Relaxed surfaces of V3Zn (Pm-3n)

Miller indices refer to the conventional cell with roughly a = 4.8 Å. A slab's termination, or an adsorbate's site, needn't be the most stable one. Unless it was free, the lattice is the bulk crystal's, which may come from another functional.

A (100) slab (36 V and 12 Zn atoms, net moment 0.1 μB), relaxed in r2SCAN:
48
Lattice="6.7282 0 0 0 6.8333 0 0 0 28.941" pbc="T T F"
V 1.663 1.631 7.282
Zn 0.028 3.421 8.429
Zn 3.448 6.805 8.357
V 4.162 2.547 8.574
V 2.549 4.246 8.567
V 0.891 6.003 8.592
V 5.964 0.937 8.689
V 1.78 1.731 9.575
V 5.088 5.139 9.589
V 4.323 0.87 10.807
V 0.922 4.289 10.825
V 5.979 2.548 10.933
Zn 3.451 3.419 10.913
V 2.698 5.949 10.872
Zn 0.12 6.829 10.924
V 1.808 1.679 12.08
V 5.184 5.099 12.06
V 4.336 2.563 13.25
V 0.991 5.963 13.247
Zn 3.528 0.011 13.256
V 6.072 0.869 13.303
Zn 0.156 3.416 13.272
V 2.678 4.308 13.307
V 1.878 1.738 14.471
V 5.221 5.154 14.47
V 4.421 0.891 15.634
V 1.027 4.286 15.638
V 6.108 2.547 15.694
Zn 3.571 3.428 15.685
V 2.763 5.979 15.691
Zn 0.215 6.833 15.67
V 1.915 1.682 16.881
V 5.291 5.096 16.861
Zn 3.648 0.002 18.028
Zn 0.251 3.413 18.017
V 1.12 5.965 18.008
V 6.177 0.872 18.116
V 4.401 2.533 18.069
V 2.776 4.287 18.134
V 2.011 1.723 19.352
V 5.319 5.147 19.366
V 6.209 2.586 20.349
V 1.135 4.353 20.252
V 4.55 0.83 20.374
V 2.937 5.964 20.367
Zn 0.343 0.004 20.512
Zn 3.651 3.388 20.584
V 5.436 5.048 21.659

A (100) slab (18 V and 6 Zn atoms, net moment 0.5 μB), relaxed in r2SCAN with the first 8 atoms held:
24
Lattice="4.7949 0 0 -0.0744 4.7943 0 0 0 27.7679" pbc="T T F"
Zn 0.074 0.076 12.099
V 2.479 1.274 12.124
V 2.39 3.671 12.074
V 0.081 2.466 13.297
V 1.31 0.088 14.471
V 3.708 0.139 14.521
Zn 2.472 2.51 14.496
V 0.067 2.555 15.694
Zn 4.791 0.068 7.233
V 2.332 3.606 7.423
V 2.394 1.162 7.517
V -0.037 2.461 8.449
V 1.246 0.033 9.624
V 3.645 0.1 9.742
Zn 2.39 2.461 9.754
V -0.001 2.473 10.887
V 2.471 3.762 16.848
Zn 0.161 0.155 16.87
V 2.545 1.359 16.923
V 0.145 2.545 18.184
V 1.324 0.169 19.237
V 3.814 0.23 19.214
Zn 2.539 2.6 19.369
V 0.134 2.635 20.498

A (211) slab (36 V and 12 Zn atoms), relaxed in r2SCAN:
48
Lattice="6.8333 0 0 0 8.1751 0 0 0 25.3471" pbc="T T F"
V 1.046 2.274 7.4
V 5.787 6.362 7.4
Zn 3.493 1.187 7.747
Zn 3.341 5.275 7.747
V 5.158 3.254 7.78
V 1.676 7.342 7.779
V 6.084 0.71 8.335
V 0.749 4.798 8.335
V 2.573 3.318 9.241
V 4.26 7.405 9.241
V 1.724 0.688 9.646
V 5.11 4.776 9.646
Zn 0.014 2.746 9.788
Zn 6.82 6.833 9.788
V 4.324 2.001 10.159
V 2.509 6.088 10.159
V 5.934 0.69 11.256
V 0.9 4.778 11.256
V 1.679 2.019 11.693
Zn 3.429 4.058 11.665
V 5.154 6.106 11.693
Zn 3.405 8.145 11.665
V 5.972 3.431 12.169
V 0.861 7.519 12.169
V 4.278 2.019 13.178
V 2.555 6.107 13.178
Zn 6.821 1.393 13.682
V 1.737 3.431 13.654
Zn 0.012 5.48 13.682
V 5.096 7.519 13.654
V 2.517 0.672 14.091
V 4.316 4.76 14.091
V 5.926 3.449 15.188
V 0.907 7.537 15.188
Zn 3.403 2.704 15.559
Zn 3.43 6.792 15.559
V 5.14 0.674 15.701
V 1.693 4.762 15.701
V 0.844 2.132 16.106
V 5.99 6.22 16.106
V 2.668 0.652 17.012
V 4.166 4.74 17.012
Zn 0.076 0.175 17.6
V 5.092 2.196 17.568
Zn 6.757 4.263 17.601
V 1.741 6.284 17.567
V 2.371 3.176 17.947
V 4.463 7.264 17.947

A (210) slab (60 V and 20 Zn atoms), relaxed in r2SCAN:
80
Lattice="4.7949 0 0 0.4462 21.3051 0 0 0 25.3472" pbc="T T F"
Zn 0.566 21.208 7.313
V 0.113 4.291 8.011
V 0.356 14.998 8.057
Zn 2.521 3.084 8.303
V 2.486 5.813 8.336
V 2.708 11.034 8.337
Zn 2.738 13.76 8.297
V 2.776 16.478 8.322
V 2.468 0.408 8.36
V 3.634 8.47 8.492
V 1.716 19.093 8.477
V 4.031 19.187 8.469
V 1.352 8.524 8.618
V 0.332 12.702 8.894
V 0.12 2.114 8.959
Zn 4.901 6.4 9.463
Zn 0.384 17.079 9.492
V 4.986 10.566 9.924
V 0.479 21.26 9.907
V 1.331 4.25 10.429
V 2.672 12.199 10.441
V 3.93 14.886 10.421
V 2.543 1.549 10.485
V 3.746 4.191 10.524
V 2.529 6.869 10.492
V 1.509 14.855 10.519
V 2.773 17.501 10.528
Zn 2.604 9.565 10.607
Zn 2.882 20.199 10.564
V 0.201 8.503 11.143
V 0.493 19.152 11.16
Zn 0.15 2.083 11.575
Zn 0.272 12.729 11.551
V 0.154 6.317 12.135
V 0.376 16.972 12.154
V 2.557 2.604 12.639
V 2.668 13.251 12.639
V 4.117 21.261 12.632
Zn 2.546 5.275 12.673
V 2.534 7.946 12.708
V 1.422 10.594 12.715
V 3.834 10.614 12.656
Zn 2.769 15.928 12.673
V 2.87 18.605 12.708
V 1.704 21.242 12.691
V 0.143 4.233 13.212
V 0.367 14.884 13.192
Zn 4.942 8.467 13.772
Zn 0.471 19.126 13.796
V 0.096 2.047 14.204
V 5.045 12.703 14.187
Zn 2.488 0.985 14.741
V 1.347 6.359 14.823
Zn 2.657 11.657 14.783
V 2.765 14.354 14.818
V 4.03 17 14.827
V 2.564 3.681 14.854
V 3.761 6.3 14.917
V 2.548 9.001 14.862
V 1.607 16.969 14.925
V 2.866 19.656 14.906
V 0.264 10.596 15.441
V 0.552 21.289 15.424
Zn 0.192 4.15 15.883
Zn 0.36 14.776 15.853
V 0.177 8.438 16.389
V 0.412 19.152 16.453
V 3.74 2.027 16.73
V 1.458 2.08 16.855
V 1.507 12.67 16.879
V 3.822 12.764 16.871
V 2.607 4.736 17.01
Zn 2.571 7.465 17.043
V 2.624 10.143 16.987
V 2.763 15.378 17.024
Zn 2.801 18.095 17.049
V 2.831 20.821 17.01
V 0.184 6.258 17.334
V 0.388 16.856 17.29
Zn 4.973 10.648 18.034

A (110) slab (18 V and 6 Zn atoms, net moment 0.3 μB), relaxed in r2SCAN with the first 8 atoms held:
24
Lattice="4.7949 0 0 0.1487 6.7265 0 0 0 23.9378" pbc="T T F"
V 2.465 4.186 10.697
V 0.156 5.903 10.697
V 3.633 1.682 11.497
V 1.236 1.682 11.569
V 4.862 4.186 12.369
V 2.553 5.903 12.369
Zn 0 0 13.241
Zn 2.472 3.363 13.241
V 2.472 0.766 7.269
V 4.795 2.598 7.269
V 3.708 5.045 8.13
V 1.31 5.045 8.294
V 4.8 0.81 8.871
V 2.467 2.553 8.871
Zn 2.418 0.029 9.837
Zn 4.849 3.334 9.837
V 2.411 0.82 14.203
V 0.06 2.544 14.203
V 3.708 5.045 14.8
V 1.31 5.045 14.863
V 0.023 0.726 15.833
V 2.449 2.637 15.833
Zn 4.845 3.51 16.621
Zn 2.571 6.579 16.621

A (111) slab (48 V and 16 Zn atoms), relaxed in r2SCAN:
64
Lattice="6.7282 0 0 0.212 11.7734 0 0 0 25.6891" pbc="T T F"
Zn 6.84 11.77 7.35
V 2.462 3.291 8.044
V 2.576 0.384 8.079
V 5.043 2.146 8.112
V 6.11 6.367 8.112
V 1.781 8.058 8.145
V 6.051 9.22 8.059
Zn 6.763 3.938 8.738
Zn 3.597 9.796 8.748
V 5.027 0.03 9.368
V 0.803 1.455 9.361
V 4.139 4.458 9.355
V 1.744 5.889 9.374
V 4.319 7.34 9.421
V 0.988 10.323 9.38
Zn 3.347 1.975 10.099
Zn 6.842 7.878 10.135
V 5.911 2.478 10.749
V 5.928 5.44 10.727
V 2.664 8.361 10.734
V 2.721 11.302 10.73
V 1.719 3.978 10.801
V 5.22 9.878 10.831
Zn 6.688 0.026 11.469
Zn 3.407 5.913 11.477
V 1.633 1.985 12.119
V 4.177 3.45 12.142
V 5.111 7.858 12.124
V 4.133 0.517 12.176
V 0.89 6.395 12.184
V 0.947 9.342 12.167
Zn 6.716 3.972 12.84
Zn 3.482 9.847 12.849
V 5.853 1.528 13.513
V 2.522 4.477 13.522
V 2.58 7.424 13.506
V 6.021 10.369 13.547
V 1.625 0.061 13.57
V 5.087 5.961 13.565
Zn 3.298 2.02 14.22
Zn 6.791 7.906 14.212
V 4.979 3.941 14.858
V 1.751 9.841 14.889
V 4.287 11.341 14.94
V 0.749 2.518 14.96
V 0.806 5.458 14.956
V 4.27 8.379 14.963
Zn 6.64 0.071 15.59
Zn 3.356 5.94 15.554
V 2.455 0.591 16.328
V 4.959 2.015 16.321
V 2.482 3.495 16.31
V 5.879 6.479 16.268
V 1.726 7.929 16.316
V 6.06 9.361 16.334
Zn 6.601 4.023 16.941
Zn 3.436 9.881 16.952
V 1.689 5.761 17.545
V 0.683 1.662 17.611
V 4.147 4.599 17.631
V 4.086 7.452 17.577
V 1.008 10.528 17.645
V 5.156 11.674 17.577
Zn 3.358 2.049 18.34

A (310) slab (42 V and 14 Zn atoms, net moment 3.2 μB), relaxed in r2SCAN with the first 21 atoms held:
56
Lattice="4.7949 0 0 0.2975 15.089 0 0 0 24.8971" pbc="T T F"
V 1.31 3.708 10.39
V 2.539 6.336 10.747
V 0.216 10.125 10.715
Zn 0.074 1.451 11.12
Zn 2.621 8.996 11.12
V 0.23 7.867 11.525
V 2.702 11.656 11.493
V 3.931 14.284 11.849
V 1.533 14.251 11.913
V 0.142 5.579 12.238
V 2.465 1.79 12.27
Zn 2.546 4.45 12.643
Zn 0.297 11.994 12.643
V 0.156 3.321 13.048
V 2.628 7.11 13.016
V 1.459 9.705 13.437
V 3.856 9.738 13.372
V 0.067 1.033 13.761
V 2.688 12.333 13.793
Zn 0.223 7.449 14.166
Zn 2.769 14.993 14.166
V 3.695 12.53 7.576
V 1.209 13.095 7.564
V 2.699 0.127 7.671
V 0.155 4.132 7.937
Zn 2.548 2.88 8.003
Zn 0.36 10.455 7.976
V 2.559 5.606 8.412
V 0.154 1.764 8.474
V 3.789 8.307 8.897
V 1.44 8.203 8.962
V 2.67 10.869 9.096
V 5.036 14.643 9.314
Zn 0.148 6.033 9.616
Zn 2.653 13.514 9.686
V 2.472 1.057 9.903
V 0.256 12.362 9.95
V 3.733 3.718 10.257
V 2.575 2.578 14.556
V 0.369 13.825 14.61
V 1.359 5.161 14.974
V 3.814 5.157 14.952
V 0.294 11.59 15.219
V 2.614 7.847 15.371
Zn 0.173 2.843 15.657
Zn 2.694 10.51 15.751
V 0.294 9.31 16.019
V 2.738 13.178 16.097
V 1.332 0.62 16.37
V 3.616 0.714 16.4
V 0.212 7.124 16.771
V 2.58 3.333 16.851
Zn 2.596 5.978 17.234
Zn 0.294 13.53 17.195
V 0.188 4.724 17.315
V 2.672 8.593 17.56

A (321) slab (48 V and 16 Zn atoms, net moment 0.6 μB), relaxed in r2SCAN with the first 24 atoms held:
64
Lattice="8.1751 0 0 2.725 10.4381 0 0 0 24.8638" pbc="T T F"
V 4.769 5.394 10.797
V 3.406 7.98 10.824
V 8.856 7.107 11.127
V 7.494 1.84 11.181
Zn 5.45 9.693 11.154
Zn 9.538 9.693 11.154
V 4.769 0.967 11.484
V 3.406 3.553 11.511
V 2.044 1.666 12.089
V 8.856 4.252 12.116
V 6.131 3.379 12.418
Zn 2.725 5.965 12.446
Zn 6.813 5.965 12.446
V 7.494 8.551 12.473
V 4.769 7.677 12.775
V 3.406 10.263 12.802
V 6.131 0.524 13.407
V 10.219 8.376 13.38
Zn 4.088 2.237 13.737
Zn 8.175 2.237 13.737
V 6.131 10.089 13.71
V 4.769 4.823 13.764
V 2.044 3.95 14.067
V 8.856 6.536 14.094
Zn 8.082 0.017 7.305
V 4.943 2.374 7.409
Zn 7.018 10.232 7.436
V 2.017 1.68 7.599
V 9.061 4.447 7.781
V 7.513 2.499 8.302
V 5.949 5.006 8.276
Zn 3.892 6.65 8.57
Zn 7.986 6.781 8.593
V 4.852 9.142 8.595
V 3.425 3.98 8.653
V 10.027 8.41 8.878
V 6.243 0.608 9.038
V 3.424 1.222 9.458
V 0.662 0.349 9.764
V 7.511 9.12 9.751
Zn 1.376 2.94 9.903
Zn 5.462 2.969 9.917
V 1.967 5.574 9.885
V 7.495 4.692 10.119
V 5.989 7.268 10.187
V 7.47 4.648 14.676
V 6.131 7.244 14.777
V 3.395 6.349 15.024
Zn 4.084 8.969 14.983
Zn 8.183 8.965 14.975
V 2.031 1.149 15.101
V 6.154 2.769 15.272
V 7.534 0.248 15.413
V 4.696 0.919 15.918
V 3.453 3.511 16.002
V 8.642 2.703 16.315
Zn 1.418 5.235 16.297
Zn 5.535 5.166 16.311
V 10.191 7.929 16.302
V 7.616 6.954 16.629
V 6.157 9.47 16.558
V 4.625 7.539 17.103
V 3.728 10.375 17.208
V 8.826 9.706 17.408

A (221) slab (42 V and 14 Zn atoms, net moment 0.4 μB), relaxed in r2SCAN with the first 21 atoms held:
56
Lattice="6.7282 0 0 3.1521 10.178 0 0 0 25.8159" pbc="T T F"
V 8.172 9.574 10.926
V 7.445 3.1 11.32
Zn 6.569 5.626 11.295
V 5.693 8.153 11.269
V 4.967 1.678 11.663
V 0.77 0.28 12.091
V 2.382 5.31 12.108
Zn 3.152 7.884 12.099
V 4.914 3.912 12.535
V 2.435 2.491 12.878
V 7.339 7.615 12.929
Zn 6.463 10.142 12.904
V 4.861 6.194 13.272
Zn 6.622 2.222 13.708
V 7.392 4.796 13.7
V 9.004 9.825 13.717
V 4.808 8.427 14.145
V 4.081 1.953 14.538
Zn 3.205 4.479 14.513
V 2.329 7.006 14.488
V 1.603 0.531 14.881
V 6.039 2.312 7.428
V 1.637 0.438 7.888
V 3.858 4.243 8.107
Zn 3.059 6.842 8.064
V 9.016 9.483 8.06
V 1.604 2.819 8.565
V 5.781 6.475 8.826
V 4.166 1.482 8.882
Zn 6.543 9.029 8.933
V 8.227 4.978 9.375
V 5.755 3.672 9.599
Zn 6.666 1.133 9.735
V 3.922 8.744 9.656
V 8.251 7.344 10.096
V 4.041 5.932 10.392
V 2.496 0.804 10.471
Zn 3.264 3.367 10.531
Zn 6.499 6.745 15.276
V 7.278 9.296 15.334
V 5.754 4.189 15.42
V 1.567 2.75 15.728
V 5.839 1.371 16.137
Zn 3.112 8.989 16.054
V 4.015 6.435 16.244
V 8.147 5.057 16.393
Zn 3.241 1.029 16.875
V 3.969 3.526 16.93
V 5.607 8.635 16.871
V 8.211 7.314 17.19
V 0.785 0.657 17.701
Zn 6.672 3.26 17.752
V 5.879 5.902 17.766
V 8.156 9.655 17.937
Zn 2.984 5.483 18.436
V 3.821 8.043 18.42
